Crystal record: Mg3Al2S5Se (R3)

This crystal was built from Zn3Al2S5Se (R3; itself a constructed crystal) by replacing Zn by Mg.

Method
Structure relaxed by HSE06 in the program VASP. Relaxed separately: r2SCAN (VASP) and the machine-learned potential SevenNet-l3i5.

Computing times, on virtual CPUs of a shared Intel Xeon server
Method | k-points | One run
HSE06 (VASP) | 3×3×3 | 3.2 min on 4 CPUs
r2SCAN (VASP) | 5×5×5 | 5.2 min on 2 CPUs
r2SCANh (VASP) | 3×3×3 | 86 s on 6 CPUs
SevenNet-l3i5 | n/a | under 1 s on 1 CPU
One run is the wall time to compute the 11-atom cell from scratch, at fixed geometry with those k-points, plus any analysis of its bands, orbitals and charges, which differs between methods. Semilocal runs correct the energies, forces and stresses of HSE06 (VASP) for a coarse k-mesh, and a single run's time leaves them out.

The formation energy's elemental references include the S8 molecule. The HSE06 k-mesh is coarse, which can put its gap about 0.05 eV off.

Structure
The crystal is trigonal (R3). Its primitive cell in extended XYZ format, in Å:
11
Lattice="3.4659 -2.001 -6.2143 -3.4659 -2.001 -6.2143 0 4.002 -6.2143" pbc="T T T"
Al 0 0 -15.507
Al 0 0 -9.219
S 0 0 -13.25
S 0 0 -6.939
S -1.354 1.631 -10.026
S -0.735 -1.988 -10.026
S 2.089 0.357 -10.026
Mg -1.26 1.966 -12.463
Mg -1.073 -2.075 -12.463
Mg 2.333 0.108 -12.463
Se 0 0 -1.138

Mg has 3 S at 2.46 to 2.49 and 1 Se at 2.47 Å; Al has 4 S at 2.26 to 2.28 Å.

Properties
Property | Method and value
Band gap (eV) | HSE06 gives 3.79, r2SCAN gives 3.37
Formation energy (eV/atom) | HSE06 gives −1.345, r2SCAN gives −1.427, SevenNet-l3i5 gives −1.218
Volume per atom (Å³) | HSE06 gives 23.51, r2SCAN gives 23.45, SevenNet-l3i5 gives 24.08
Bulk modulus (GPa) | SevenNet-l3i5 gives 40
Harmonic-mean electron mass (m_e) | r2SCAN gives 0.316
Harmonic-mean hole mass (m_e) | r2SCAN gives 1.96

In HSE06 the gap is nearly direct; the conduction edge is mainly S s and Al s. AK13 in the program VASP disagrees on the harmonic-mean electron mass, giving 1.373 m_e.

Stability
At 0 K, SevenNet-l3i5 finds no imaginary vibration at the zone centre.